Relaxed structures from a DFT study of N at the asymmetric 52.2° grain boundary (3 -4 0)/(2 -11 10) (Σ75) in CsCl-type RuAl

They can include metastable forms and reference structures, such as a clean host or a free molecule. Learned potentials proposed many of the starting structures, and made any amorphous part.

A form of the boundary (Al155N8Ru155), relaxed in r2SCAN:
318
Lattice="8.9491 0 0.0071 -2.983 14.9152 -0.0132 2.1439 -0.6126 31.7548" pbc="T T T"
Ru 4.501 7.431 -0.003
Ru -1.492 7.458 0
Ru 1.49 7.461 0
Al 5.968 5.36 0.249
Al 0.002 5.366 0.259
Al 2.978 5.361 0.25
Ru 1.484 3.275 0.566
Ru 4.47 3.28 0.574
Ru 7.461 3.278 0.576
Al -0.013 1.186 0.889
Al 2.985 1.194 0.898
Al 5.964 1.195 0.889
Ru -1.491 14.02 1.201
Ru 1.493 14.021 1.196
Ru 4.464 14.015 1.197
Al 0.004 11.933 1.506
Al 2.983 11.934 1.529
Al 5.966 11.939 1.529
Ru -1.489 9.85 1.832
Ru 1.496 9.852 1.831
Ru 4.482 9.853 1.836
Al 0.002 7.754 2.083
Al 3.001 7.758 2.081
Al 5.972 7.758 2.089
Ru 1.505 5.662 2.338
Ru 4.482 5.656 2.332
Ru 7.453 5.658 2.34
Al -0.005 3.575 2.673
Al 2.972 3.568 2.661
Al 5.963 3.575 2.672
Ru 1.47 1.485 2.969
Ru 4.477 1.494 2.982
Ru 7.432 1.485 2.994
Al 0.012 14.326 3.28
Al 2.965 14.312 3.297
Al 5.929 14.31 3.271
Ru -1.476 12.23 3.604
Ru 1.474 12.233 3.609
Ru 4.471 12.229 3.632
Al -0.002 10.157 3.951
Al 2.995 10.166 3.958
Al 5.989 10.158 3.953
Ru 1.517 8.075 4.144
Ru 4.495 8.065 4.179
Ru 7.474 8.064 4.168
Al 0.017 5.949 4.364
Al 5.955 5.944 4.4
Al 3.032 5.951 4.391
Ru 1.49 3.87 4.764
Ru 4.454 3.861 4.754
Ru 7.441 3.859 4.772
Al 2.956 1.802 5.04
Al -0.037 1.803 5.064
Al 5.926 1.81 5.133
Ru -1.531 14.643 5.311
Ru 1.466 14.647 5.409
Ru 4.426 14.627 5.406
Al -0.008 12.541 5.712
Al 2.912 12.526 5.671
Al 6.027 12.514 5.664
Ru -1.502 10.437 6.141
Ru 4.554 10.419 6.101
Ru 1.491 10.468 6.069
Al 0.055 8.386 6.208
Al 3.034 8.384 6.223
Al 6.005 8.341 6.263
Ru 7.503 6.229 6.422
Ru 1.547 6.287 6.427
Ru 4.525 6.225 6.554
Al 5.906 4.148 6.802
Al 0.024 4.238 6.781
Al 2.96 4.21 6.831
Al 8.942 -0.07 7.297
Al 2.848 0.044 7.263
Ru 1.419 2.19 7.273
Ru 4.306 2.157 7.31
Ru 7.458 2.225 7.331
Al 5.894 0.127 7.437
Ru 4.443 12.815 7.641
Ru -1.472 12.883 7.828
Ru 1.449 12.831 8.029
Al 3.054 10.779 8.056
Al -0.045 10.687 8.195
Al 0.141 6.49 8.343
Ru 7.572 8.48 8.337
Al 6.121 6.387 8.428
Al 3.003 6.471 8.407
Ru 1.613 8.66 8.42
N 8.93 1.659 8.519
Ru 4.616 8.549 8.501
Ru 6.051 10.688 8.553
N -1.384 11.564 9.488
Al 3.744 -0.081 9.634
Ru 1.281 0.561 9.56
Ru 5.274 1.89 9.607
N 3.123 9.356 9.557
Al 5.741 13.406 9.582
Ru 3.185 13.964 9.645
Al 2.78 2.706 9.692
Ru 0.172 3.253 9.722
N 2.244 12.149 9.815
Al 7.585 1.158 9.897
Ru 4.2 4.817 9.862
Al 6.649 3.962 10.085
Al 1.54 5.404 10.412
Ru 7.855 6.163 10.373
Ru 2.924 7.619 10.608
Al 0.356 8.2 10.64
Ru 6.828 8.93 10.661
Al 5.37 6.908 10.77
Ru 1.994 10.333 10.866
Al 4.547 9.686 11.025
Al -0.458 10.974 11.107
Ru 6.121 11.628 11.184
Ru 1.172 12.983 11.287
Al 3.727 12.374 11.45
Al -1.299 13.82 11.581
Ru 3.149 0.982 11.739
Ru 5.18 14.488 11.683
Al 5.616 0.309 11.779
Al 0.654 1.686 11.895
Ru 7.115 2.374 12.004
Al 4.623 3.067 11.952
Ru 2.133 3.718 12.062
Al 8.579 4.442 12.245
Ru 6.052 5.124 12.385
Al 3.549 5.81 12.459
Ru 1.051 6.562 12.565
Al 7.486 7.254 12.712
Ru 4.986 7.966 12.888
Al 2.511 8.651 12.947
Ru 0.047 9.323 12.912
Al 6.541 10.021 13.144
Ru 4.043 10.717 13.223
Al 1.575 11.399 13.321
Ru -0.87 12.115 13.362
Al 5.6 12.776 13.535
Ru 3.085 13.502 13.609
Al 0.618 14.217 13.68
Ru 1.124 0.001 13.82
Al 7.57 0.681 13.921
Ru 5.085 1.399 13.976
Al 2.601 2.081 14.044
Ru 9.069 2.774 14.163
Al 6.58 3.466 14.282
Ru 4.082 4.142 14.318
Al 1.6 4.843 14.409
Ru 8.06 5.548 14.565
Al 5.563 6.224 14.684
Ru 3.062 6.938 14.773
Al 0.565 7.653 14.873
Ru 7.033 8.334 15.008
Al 4.536 9.054 15.16
Ru 2.052 9.729 15.193
Al -0.422 10.414 15.274
Ru 6.05 11.113 15.416
Al 3.561 11.807 15.504
Ru 1.076 12.507 15.577
Al -1.395 13.191 15.666
Ru 5.057 13.893 15.787
Al 2.576 14.597 15.863
Ru 3.078 0.387 15.965
Al 9.53 1.089 16.086
Ru 7.059 1.772 16.176
Al 4.575 2.473 16.248
Ru 2.085 3.167 16.337
Al 8.557 3.865 16.478
Ru 6.083 4.551 16.56
Al 3.599 5.226 16.593
Ru 1.102 5.946 16.744
Al 7.57 6.627 16.88
Ru 5.074 7.341 16.98
Al 2.572 8.056 17.068
Ru 0.076 8.731 17.187
Al 6.535 9.437 17.344
Ru 4.053 10.138 17.435
Al 1.555 10.814 17.471
Ru -0.933 11.505 17.589
Al 5.534 12.199 17.708
Ru 3.05 12.881 17.777
Al 0.565 13.599 17.832
Ru 7.012 14.279 17.932
Al 7.517 0.062 18.073
Ru 5.05 0.777 18.143
Al 2.535 1.504 18.217
Ru 9.006 2.164 18.39
Al 6.561 2.881 18.431
Ru 4.093 3.563 18.53
Al 1.594 4.259 18.609
Ru 8.088 4.957 18.84
Al 5.625 5.629 18.806
Ru 3.15 6.313 18.865
Al 0.65 7.026 19.041
Ru 7.084 7.717 19.188
Al 4.586 8.469 19.294
Ru 2.083 9.155 19.368
Al -0.443 9.837 19.508
Ru 6.003 10.561 19.691
Ru 1.02 11.905 19.749
Al 3.512 11.213 19.801
Al 7.481 12.594 19.858
Ru 4.986 13.298 20.013
Al 2.519 13.971 19.973
Ru 2.955 -0.209 20.069
Al 9.434 0.46 20.172
Al 4.408 1.906 20.303
Ru 6.963 1.297 20.465
Ru 2.014 2.651 20.568
Al 8.593 3.306 20.646
Al 3.589 4.594 20.728
Ru 6.142 3.947 20.887
Al 2.765 7.372 20.983
Ru 1.307 5.35 21.092
Al 7.779 6.079 21.113
Ru 5.212 6.66 21.144
Al 6.595 8.875 21.341
Ru 0.28 8.117 21.38
Al 1.486 10.317 21.668
N 5.891 2.13 21.937
Ru 3.935 9.463 21.89
Al 0.551 13.121 21.856
Ru 7.963 11.027 22.03
Ru 4.951 0.315 22.107
Al 5.355 11.574 22.061
Ru 2.862 12.389 22.146
Al 4.391 14.361 22.119
Al 2.394 0.874 22.171
N 5.012 4.924 22.195
Ru 6.854 13.719 22.192
N 9.519 2.716 22.265
Ru 2.084 3.591 23.199
N -0.794 12.62 23.233
Ru 6.522 5.619 23.333
Ru 3.519 5.73 23.252
Al 5.132 7.809 23.346
Al 2.014 7.893 23.325
Ru 0.564 5.799 23.416
Al 7.994 7.789 23.41
Al 8.18 3.593 23.558
Ru 6.687 1.449 23.724
Al 5.081 3.5 23.697
Ru 9.608 1.396 23.925
Ru 3.692 1.465 24.111
Al 2.241 14.152 24.316
Ru 0.677 12.055 24.421
Ru 3.829 12.122 24.443
Ru 6.716 12.089 24.479
Al 5.287 14.235 24.49
Al -0.807 14.349 24.455
Al 5.176 10.07 24.921
Al 8.111 10.041 24.971
Al 2.229 10.132 24.951
Ru 3.61 8.054 25.198
Ru 6.588 7.992 25.326
Ru 0.632 8.051 25.33
Al 2.13 5.939 25.49
Al 5.101 5.896 25.529
Al 8.08 5.894 25.545
Ru 9.638 3.843 25.612
Ru 6.644 3.812 25.683
Ru 3.581 3.86 25.652
Al 8.144 1.739 26.04
Al 2.108 1.766 26.089
Al 5.223 1.753 26.082
Ru 6.669 -0.368 26.343
Ru 3.709 -0.347 26.346
Ru 9.666 -0.364 26.442
Al 2.209 12.47 26.62
Al -0.777 12.476 26.681
Al 5.179 12.478 26.712
Ru 0.695 10.42 26.98
Ru 3.681 10.419 26.998
Ru 6.646 10.409 26.989
Al 2.181 8.335 27.352
Al 5.104 8.328 27.362
Al 8.119 8.33 27.388
Ru 0.661 6.215 27.584
Ru 3.64 6.215 27.574
Ru 6.618 6.205 27.609
Al 2.147 4.122 27.799
Al 5.14 4.114 27.794
Al 8.138 4.123 27.801
Ru 6.661 2.047 28.143
Ru 9.611 2.049 28.148
Ru 3.664 2.051 28.121
Al 2.206 -0.031 28.481
Al 5.171 -0.033 28.455
Al 8.124 -0.047 28.472
Ru 0.703 12.795 28.758
Ru 3.658 12.785 28.771
Ru 6.666 12.794 28.784
Al 2.172 10.704 29.081
Al 5.163 10.711 29.091
Al 8.14 10.705 29.08
Ru 0.682 8.621 29.413
Ru 3.654 8.624 29.421
Ru 6.63 8.618 29.415
Al 2.164 6.521 29.663
Al 5.135 6.522 29.672
Al 8.134 6.525 29.67
Ru 3.653 4.426 29.917
Ru 6.639 4.427 29.921
Ru 9.625 4.429 29.92
Al 2.169 2.341 30.224
Al 5.152 2.345 30.224
Al 8.132 2.347 30.247
Ru 3.671 0.265 30.556
Ru 6.642 0.258 30.557
Ru 9.627 0.26 30.552
Al 2.172 13.084 30.863
Al 5.15 13.086 30.855
Al 8.149 13.094 30.864
Ru 0.674 11.002 31.176
Ru 3.665 11 31.179
Ru 6.652 11.004 31.186
Al 2.167 8.92 31.503
Al 5.157 8.918 31.502
Al 8.133 8.914 31.493

A form of the boundary (Al155N8Ru155), relaxed in r2SCAN:
318
Lattice="8.9491 0 0.0046 -2.983 14.9152 -0.0027 2.0605 -0.7404 31.8001" pbc="T T T"
Ru -1.492 7.458 0
Ru 1.489 7.458 0.003
Al -0.001 5.368 0.273
Al 2.983 5.367 0.264
Al 5.969 5.365 0.265
Ru 1.486 3.28 0.591
Ru 4.473 3.287 0.596
Ru 7.46 3.282 0.598
Al -0.014 1.188 0.896
Al 2.988 1.198 0.909
Al 5.962 1.198 0.899
Ru -1.488 14.019 1.195
Ru 1.491 14.021 1.188
Ru 4.46 14.015 1.184
Al 0.008 11.928 1.477
Al 2.971 11.926 1.488
Al 5.969 11.935 1.493
Ru -1.485 9.846 1.819
Ru 1.493 9.84 1.824
Ru 4.478 9.849 1.818
Al 0.002 7.753 2.098
Al 3.003 7.756 2.094
Al 5.97 7.762 2.103
Ru 1.506 5.663 2.349
Ru 4.483 5.661 2.346
Ru 7.454 5.667 2.358
Al -0.006 3.582 2.694
Al 2.978 3.574 2.679
Al 5.963 3.581 2.695
Ru 1.472 1.495 2.977
Ru 4.477 1.498 2.997
Ru 7.432 1.491 3
Al 0.02 14.332 3.279
Al 2.959 14.317 3.285
Al 5.928 14.326 3.25
Ru -1.469 12.227 3.563
Ru 1.476 12.225 3.582
Ru 4.457 12.219 3.569
Al 5.984 10.148 3.91
Al 2.984 10.15 3.941
Al 0.007 10.154 3.954
Ru 1.518 8.066 4.165
Ru 4.492 8.068 4.209
Ru 7.478 8.082 4.192
Al 0.027 5.955 4.384
Al 3.028 5.956 4.408
Al 5.955 5.956 4.414
Ru 1.499 3.867 4.783
Ru 4.448 3.869 4.779
Ru 7.44 3.875 4.792
Al -0.042 1.81 5.075
Al 2.966 1.803 5.057
Al 5.924 1.825 5.14
Ru -1.521 14.661 5.302
Ru 1.477 14.642 5.43
Ru 4.412 14.639 5.397
Al 5.987 12.626 5.469
Al 0.009 12.531 5.649
Al 2.923 12.517 5.602
Ru 1.498 10.447 6.089
Ru 4.531 10.418 6.064
Ru -1.517 10.45 6.148
Al 0.066 8.359 6.249
Al 6.01 8.3 6.297
Al 3.046 8.364 6.305
Ru 7.508 6.23 6.44
Ru 1.559 6.268 6.458
Ru 4.531 6.211 6.567
Al 5.909 4.142 6.832
Al 0.026 4.227 6.793
Al 2.955 4.219 6.893
N 5.957 11.433 7.152
Al 8.908 -0.051 7.295
Al 2.848 0.059 7.289
Ru 1.413 2.182 7.296
Ru 4.307 2.174 7.328
Ru 7.456 2.212 7.348
Al 5.902 0.151 7.454
Ru 4.445 12.723 7.66
Ru -1.522 12.883 7.717
Ru 1.437 12.84 7.902
Al 3.056 10.445 8.175
Al 0.058 10.667 8.253
Al 0.098 6.429 8.367
Al 6.142 6.375 8.444
Al 3.079 6.578 8.448
N 8.917 1.636 8.541
Ru 1.548 8.55 8.456
Ru 7.61 8.491 8.455
Ru 4.76 8.59 8.593
N 3.05 12.165 8.915
Ru 6.322 10.762 8.981
Ru 1.246 0.516 9.571
Ru 5.214 1.828 9.636
Al 5.788 13.351 9.636
Al 2.761 2.656 9.697
Ru 0.154 3.225 9.742
Ru 3.145 13.969 9.669
Al 0.717 14.68 9.671
Ru 4.201 4.77 9.813
N 0.678 11.606 9.831
Al 7.546 1.125 9.905
Al 6.626 3.906 10.081
Al 1.553 5.388 10.409
Ru 7.839 6.128 10.429
Ru 2.926 7.554 10.659
Al 0.406 8.172 10.703
Al 5.327 6.87 10.774
Ru 6.812 8.877 10.795
Ru 1.967 10.288 10.818
Al 4.417 9.591 10.953
Al -0.611 10.919 11.066
Ru 5.988 11.588 11.352
Ru 1.106 12.902 11.359
Al 3.579 12.323 11.474
Al -1.349 13.759 11.596
Ru 3.1 0.935 11.747
Ru 5.108 14.427 11.714
Al 5.552 0.247 11.819
Al 0.606 1.627 11.907
Ru 7.074 2.321 12.025
Al 4.584 3.015 11.956
Ru 2.095 3.674 12.062
Al 8.545 4.381 12.259
Ru 6.017 5.072 12.388
Al 3.511 5.756 12.45
Ru 1.004 6.501 12.596
Al 7.449 7.203 12.762
Ru 4.936 7.905 12.926
Al 2.445 8.611 12.916
Ru -0.014 9.291 12.948
Al 6.485 9.936 13.222
Ru 3.999 10.638 13.237
Al 1.54 11.341 13.322
Ru -0.943 12.049 13.388
Al 5.522 12.765 13.632
Ru 3.04 13.452 13.654
Al 0.577 14.145 13.67
Ru 1.083 -0.055 13.831
Al 7.524 0.629 13.954
Ru 5.039 1.352 14.001
Al 2.559 2.034 14.048
Ru 9.024 2.718 14.173
Al 6.535 3.415 14.304
Ru 4.043 4.095 14.327
Al 1.563 4.784 14.423
Ru 8.011 5.49 14.587
Al 5.519 6.166 14.71
Ru 3.012 6.893 14.777
Al 0.514 7.605 14.885
Ru 6.987 8.271 15.056
Al 4.488 8.998 15.197
Ru 1.999 9.67 15.204
Al -0.476 10.364 15.312
Ru 5.997 11.058 15.46
Al 3.511 11.739 15.528
Ru 1.02 12.447 15.589
Al -1.448 13.136 15.697
Al 5.513 -0.371 15.899
Ru 3.034 0.323 15.944
Ru 5.009 13.849 15.855
Al 9.491 1.036 16.102
Ru 7.023 1.726 16.21
Al 4.532 2.433 16.271
Ru 2.046 3.114 16.339
Al 8.519 3.809 16.487
Ru 6.044 4.503 16.595
Al 3.555 5.175 16.602
Ru 1.055 5.901 16.743
Al 7.529 6.567 16.914
Ru 5.031 7.28 17.022
Al 2.524 8.006 17.089
Ru 0.032 8.682 17.212
Al 6.48 9.389 17.376
Ru 4 10.077 17.472
Al 1.508 10.758 17.495
Ru -0.981 11.454 17.626
Al 5.484 12.138 17.751
Ru 3.003 12.82 17.798
Al 0.519 13.543 17.845
Ru 6.96 14.227 17.968
Al 7.466 0.027 18.129
Ru 5.003 0.72 18.145
Al 2.521 1.407 18.167
Ru 8.986 2.123 18.411
Al 6.502 2.832 18.477
Ru 4.044 3.535 18.562
Al 1.558 4.237 18.577
Ru 8.057 4.881 18.851
Al 5.598 5.562 18.883
Ru 3.107 6.267 18.873
Al 0.594 6.969 19.037
Ru 7.039 7.671 19.203
Al 4.532 8.416 19.349
Ru 2.026 9.101 19.411
Al -0.502 9.791 19.54
Ru 5.948 10.499 19.737
Al 3.459 11.157 19.843
Ru 0.969 11.852 19.774
Al 7.437 12.546 19.892
Al 2.491 13.925 19.98
Ru 2.935 -0.255 20.085
Ru 4.943 13.237 20.052
Al 9.392 0.413 20.203
Al 4.464 1.849 20.325
Ru 6.937 1.27 20.44
Ru 2.055 2.584 20.447
Al 8.654 3.253 20.733
Al 3.626 4.581 20.846
Ru 6.076 3.884 20.981
Ru 1.231 5.295 21.004
Al 2.716 7.302 21.025
Al 7.637 6.001 21.096
Ru 5.117 6.618 21.14
Ru 0.204 8.044 21.37
Al 6.49 8.784 21.39
Al 1.417 10.266 21.718
Al 0.497 13.047 21.894
N 7.365 2.566 21.968
Ru 3.842 9.403 21.986
Al 7.326 -0.508 22.128
Ru 4.898 0.203 22.13
Ru 7.889 10.947 22.057
Al 5.282 11.516 22.102
Al 2.255 0.822 22.163
Ru 2.829 12.344 22.163
Ru 6.797 13.657 22.228
Ru 1.721 3.41 22.818
N 4.993 2.007 22.884
Ru 3.283 5.582 23.206
Ru 6.495 5.623 23.343
Ru 0.433 5.681 23.344
N -0.874 12.536 23.258
Al 4.964 7.595 23.351
Al 7.945 7.743 23.432
Al 1.9 7.798 23.355
Al 7.985 3.505 23.546
Al 4.987 3.728 23.624
Ru 6.606 1.332 23.897
Ru 9.565 1.289 24.082
Ru 3.597 1.449 24.139
Al 2.141 14.021 24.345
Ru 0.587 11.96 24.451
Ru 3.736 11.998 24.471
Ru 6.63 11.99 24.503
Al 5.195 14.113 24.51
Al -0.865 14.224 24.504
N 2.086 2.739 24.647
Al 5.088 9.954 24.906
Al 8.017 9.945 25.006
Al 2.134 10.03 24.967
Ru 3.512 7.961 25.232
Ru 6.483 7.904 25.341
Ru 0.535 7.942 25.359
Al 4.997 5.809 25.494
Al 7.977 5.814 25.55
Al 2.033 5.872 25.502
Ru 6.545 3.725 25.71
Ru 9.56 3.722 25.651
Ru 3.512 3.754 25.735
Al 8.034 1.641 26.15
Al 5.119 1.656 26.197
Al 2.056 1.547 26.33
Ru 3.631 -0.467 26.402
Ru 6.566 -0.47 26.369
Ru 9.564 -0.489 26.497
Al 2.119 12.347 26.659
Al -0.864 12.362 26.72
Al 5.077 12.369 26.742
Ru 0.603 10.297 27.007
Ru 3.594 10.304 27.02
Ru 6.544 10.306 27.016
Al 2.088 8.216 27.385
Al 5.015 8.216 27.391
Al 8.015 8.217 27.415
Ru 0.565 6.09 27.607
Ru 3.551 6.104 27.59
Ru 6.525 6.106 27.634
Al 8.036 4.018 27.845
Al 2.059 4.024 27.889
Al 5.059 4.022 27.858
Ru 6.567 1.947 28.217
Ru 9.512 1.945 28.236
Ru 3.586 1.954 28.23
Al 2.115 -0.154 28.549
Al 8.023 -0.16 28.52
Al 5.084 -0.144 28.514
Ru 0.611 12.681 28.799
Ru 3.566 12.674 28.802
Ru 6.571 12.677 28.822
Al 2.08 10.591 29.104
Al 5.065 10.598 29.12
Al 8.049 10.59 29.105
Ru 0.588 8.506 29.441
Ru 6.537 8.509 29.45
Ru 3.56 8.511 29.453
Al 2.073 6.41 29.696
Al 5.04 6.416 29.705
Al 8.041 6.419 29.701
Ru 3.565 4.323 29.981
Ru 6.55 4.332 29.975
Ru 9.528 4.326 29.98
Al 2.074 2.237 30.306
Al 5.072 2.246 30.311
Al 8.035 2.245 30.322
Ru 3.583 0.158 30.615
Ru 6.551 0.152 30.611
Ru 9.531 0.153 30.604
Al 2.081 12.975 30.9
Al 5.054 12.975 30.89
Al 8.056 12.985 30.903
Ru 0.583 10.89 31.201
Ru 3.569 10.886 31.203
Ru 6.557 10.892 31.208
Al 2.074 8.807 31.534
Al 5.06 8.806 31.535
Al 8.044 8.805 31.526
Ru 6.554 6.714 31.796
